Relaxed structures: F-43m NiMnSb(111) on P-3m1 Er2O2Se(0001)

3 cells of NiMnSb(111) on 4 of Er2O2Se(0001), with [1-21] along [11-20]; the film is strained by +4.9% and +4.9% in the plane and −5.3% along its normal. The learned potential PET-MAD placed the film on the substrate, for up to three pairs of terminations. DFT then relaxed up to 6 Å on each side of the interface, with the rest of the substrate held and the rest of the film rigid, and the same atoms of each slab alone.

The interface (24 Er, 12 Mn, 12 Ni, 24 O, 12 Sb and 12 Se atoms), relaxed in r2SCAN+rVV10:
96
Lattice="7.5344 0 0 -3.7672 6.5249 0 0 0 46.08" pbc="T T F"
O 0 2.175 7.093
O 3.767 2.175 7.093
O -1.883 5.437 7.093
O 1.884 5.437 7.093
Er 1.882 1.087 7.677
Er 5.65 1.087 7.677
Er -0.001 4.349 7.677
Er 3.766 4.349 7.677
Se 0 0.002 9.681
Se 3.767 0.002 9.681
Se -1.884 3.264 9.681
Se 1.883 3.264 9.681
Er -0.004 2.174 11.684
Er 3.764 2.174 11.684
Er -1.887 5.436 11.684
Er 1.88 5.436 11.684
O 1.884 1.087 12.276
O 5.651 1.087 12.276
O 0 4.35 12.276
O 3.767 4.35 12.276
O 0 2.175 13.96
O 3.767 2.175 13.96
O -1.884 5.438 13.96
O 1.884 5.438 13.96
Er 1.884 1.087 14.517
Er 5.651 1.087 14.517
Er 0 4.35 14.517
Er 3.767 4.35 14.517
Se 0 0 16.474
Se 3.767 0 16.474
Se -1.884 3.263 16.474
Se 1.884 3.263 16.474
Er 0 2.175 18.431
Er 3.767 2.175 18.431
Er -1.884 5.438 18.431
Er 1.884 5.438 18.431
O 1.884 1.087 18.988
O 5.651 1.087 18.988
O 0 4.35 18.988
O 3.767 4.35 18.988
O 0 2.175 20.672
O 3.767 2.175 20.672
O -1.884 5.438 20.672
O 1.884 5.438 20.672
Er 1.879 1.085 21.232
Er 5.652 1.087 21.241
Er 3.774 4.346 21.235
Er 0.003 4.355 21.23
Se -1.841 3.302 23.2
Se 1.885 3.256 23.238
Se -3.739 6.487 23.209
Se -0.036 6.521 23.187
Er 3.905 2.278 25.129
Er 1.745 5.467 25.131
Er 0.07 2.009 25.219
Er -1.88 5.43 25.282
O 5.657 1.071 25.524
O 2.199 1.056 25.768
O -0.127 4.162 25.833
O 3.666 4.552 25.826
Mn 2.929 1.067 27.733
Mn -0.619 3.342 27.782
Mn 3.218 5.41 27.752
Ni 0.529 1.123 28.328
Ni 4.363 3.223 28.361
Ni 0.636 5.471 28.362
Sb 5.594 1.093 28.953
Sb 1.859 3.283 29.054
Sb -1.907 5.436 29.076
Mn 0.606 1.102 30.859
Mn 4.379 3.266 30.874
Mn 0.62 5.45 30.874
Ni 5.632 1.098 31.532
Ni 1.87 3.275 31.577
Ni -1.896 5.446 31.587
Sb 3.124 1.097 32.408
Sb -0.643 3.272 32.408
Sb 3.124 5.447 32.408
Mn 5.635 1.097 34.011
Mn 1.868 3.272 34.011
Mn -1.899 5.447 34.011
Ni 3.124 1.097 34.812
Ni -0.643 3.272 34.812
Ni 3.124 5.447 34.812
Sb 0.612 1.097 35.614
Sb 4.379 3.272 35.614
Sb 0.612 5.447 35.614
Mn 3.124 1.097 37.217
Mn -0.643 3.272 37.217
Mn 3.124 5.447 37.217
Ni 0.612 1.097 38.018
Ni 4.379 3.272 38.018
Ni 0.612 5.447 38.018
Sb 5.635 1.097 38.819
Sb 1.868 3.272 38.819
Sb -1.899 5.447 38.819

The strained slab of F-43m NiMnSb(111) alone (12 Mn, 12 Ni and 12 Sb atoms), relaxed in r2SCAN+rVV10:
36
Lattice="7.5344 0 0 -3.7672 6.5249 0 0 0 25.6" pbc="T T F"
Mn 3.139 1.09 7.377
Mn -0.628 3.265 7.377
Mn 3.139 5.44 7.377
Ni 0.628 1.09 7.989
Ni 4.395 3.265 7.989
Ni 0.628 5.44 7.989
Sb 5.65 1.089 8.585
Sb 1.883 3.264 8.585
Sb -1.884 5.439 8.585
Mn 0.626 1.093 10.469
Mn 4.393 3.268 10.469
Mn 0.626 5.443 10.469
Ni 5.647 1.09 11.139
Ni 1.88 3.265 11.139
Ni -1.887 5.44 11.139
Sb 3.135 1.089 11.998
Sb -0.632 3.264 11.998
Sb 3.135 5.439 11.998
Mn 5.647 1.089 13.601
Mn 1.879 3.264 13.601
Mn -1.888 5.439 13.601
Ni 3.135 1.089 14.403
Ni -0.632 3.264 14.403
Ni 3.135 5.439 14.403
Sb 0.624 1.089 15.204
Sb 4.391 3.264 15.204
Sb 0.624 5.439 15.204
Mn 3.135 1.089 16.807
Mn -0.632 3.264 16.807
Mn 3.135 5.439 16.807
Ni 0.624 1.089 17.609
Ni 4.391 3.264 17.609
Ni 0.624 5.439 17.609
Sb 5.647 1.089 18.41
Sb 1.879 3.264 18.41
Sb -1.888 5.439 18.41
